Relaxed structures from a DFT study of OH on S's site in free-standing monolayer GaS

They can include metastable forms and reference structures, such as a clean host or a free molecule. Learned potentials proposed many of the starting structures, and made any amorphous part.

A slab (Ga72HOS71, charge -1), relaxed in rev-vdW-DF2:
145
Lattice="21.6599 0 0 -10.83 18.7581 0 0 0 21" pbc="T T F"
S 0.004 2.087 8.075
S -1.806 5.29 8.087
S -8.954 17.674 8.084
S 3.622 2.078 8.174
S 7.227 2.086 8.225
S 10.836 2.086 8.244
S 18.047 2.078 8.217
S 1.806 5.224 8.174
S 5.419 5.212 8.218
S 9.029 5.212 8.24
S 12.64 5.209 8.246
S 16.249 5.209 8.236
S -3.614 8.347 8.232
S 3.615 8.341 8.225
S 7.224 8.34 8.24
S 10.832 8.338 8.247
S 14.442 8.338 8.241
S 0.008 8.363 8.204
S -5.413 11.464 8.238
S -1.802 11.473 8.225
S 1.812 11.475 8.229
S 5.42 11.467 8.244
S 9.026 11.467 8.246
S 12.637 11.463 8.24
S -7.213 14.58 8.232
S -3.6 14.587 8.225
S 0.008 14.594 8.237
S 3.617 14.595 8.247
S 10.831 14.593 8.236
S -5.388 17.71 8.203
S -1.791 17.716 8.229
S 1.813 17.719 8.247
S 5.418 17.717 8.225
S 9.019 17.716 8.216
S 14.447 2.082 8.253
S 7.222 14.596 8.253
Ga 1.772 3.107 9.227
Ga -1.769 3.197 9.199
Ga -10.747 18.752 9.196
Ga 10.837 -0.001 9.331
Ga 5.397 3.117 9.298
Ga 9.024 3.123 9.328
Ga 12.646 3.122 9.339
Ga 16.273 3.12 9.333
Ga -3.575 6.242 9.304
Ga 3.593 6.242 9.298
Ga 7.214 6.249 9.323
Ga 14.454 6.25 9.33
Ga -0.015 6.254 9.269
Ga 10.835 6.25 9.335
Ga -5.409 9.381 9.331
Ga -1.798 9.383 9.31
Ga 1.805 9.384 9.312
Ga 5.412 9.379 9.328
Ga 9.026 9.384 9.335
Ga 12.641 9.382 9.334
Ga -7.215 12.509 9.331
Ga -3.605 12.508 9.323
Ga 0.004 12.507 9.323
Ga 3.613 12.512 9.332
Ga 7.222 12.517 9.339
Ga 10.835 12.518 9.33
Ga -5.408 15.635 9.31
Ga -1.801 15.633 9.322
Ga 1.812 15.635 9.334
Ga -9.016 15.667 9.304
Ga 5.42 15.658 9.339
Ga 9.034 15.659 9.333
Ga -7.226 18.743 9.269
Ga 3.636 18.749 9.339
Ga -3.605 18.755 9.311
Ga 18.079 0.016 9.361
H 19.94 1.089 10.904
Ga 21.486 0.271 11.6
Ga 20.004 2.852 11.605
Ga 1.66 3.043 11.692
Ga -0.042 6.205 11.738
Ga -7.284 18.745 11.738
Ga 7.2 -0.001 11.769
Ga 10.826 -0.002 11.79
Ga 18.079 0.016 11.811
Ga 5.354 3.113 11.758
Ga 9.007 3.121 11.787
Ga 12.649 3.12 11.797
Ga 16.302 3.117 11.795
Ga -3.527 6.17 11.773
Ga 3.569 6.206 11.758
Ga 7.205 6.244 11.782
Ga 10.834 6.249 11.794
Ga 14.463 6.247 11.788
Ga -5.398 9.365 11.789
Ga -1.799 9.364 11.769
Ga 1.795 9.363 11.769
Ga 5.402 9.366 11.787
Ga 9.024 9.384 11.794
Ga 12.644 9.384 11.794
Ga -7.224 12.527 11.789
Ga -3.61 12.506 11.783
Ga -0.002 12.499 11.783
Ga 3.607 12.502 11.79
Ga 7.222 12.52 11.797
Ga 10.837 12.527 11.788
Ga -5.425 15.644 11.769
Ga -1.811 15.633 11.783
Ga 1.806 15.632 11.794
Ga -9.055 15.747 11.773
Ga 5.417 15.657 11.803
Ga 9.045 15.685 11.794
Ga 3.633 18.747 11.803
O 0.07 2.127 12.261
S 3.521 2.077 12.808
S -1.749 5.092 12.829
S 1.755 5.137 12.808
S -3.588 8.296 12.846
S -0.001 8.306 12.841
S -7.245 14.63 12.846
S -5.443 17.731 12.84
S -9.102 17.825 12.827
S 7.18 2.085 12.855
S 10.822 2.085 12.878
S 14.462 2.085 12.877
S 18.113 2.104 12.88
S 5.391 5.196 12.855
S 9.016 5.208 12.876
S 12.645 5.211 12.881
S 16.272 5.212 12.864
S 3.591 8.302 12.855
S 7.214 8.33 12.876
S 10.832 8.338 12.881
S 14.448 8.335 12.881
S 1.801 11.449 12.871
S -5.413 11.464 12.872
S -1.806 11.453 12.868
S 5.412 11.456 12.878
S 9.031 11.471 12.881
S 12.637 11.471 12.881
S -3.619 14.594 12.868
S -0.006 14.586 12.875
S 3.608 14.583 12.881
S 7.232 14.608 12.877
S 10.845 14.612 12.863
S -1.82 17.719 12.871
S 1.798 17.718 12.881
S 5.401 17.708 12.925
S 9.073 17.759 12.881
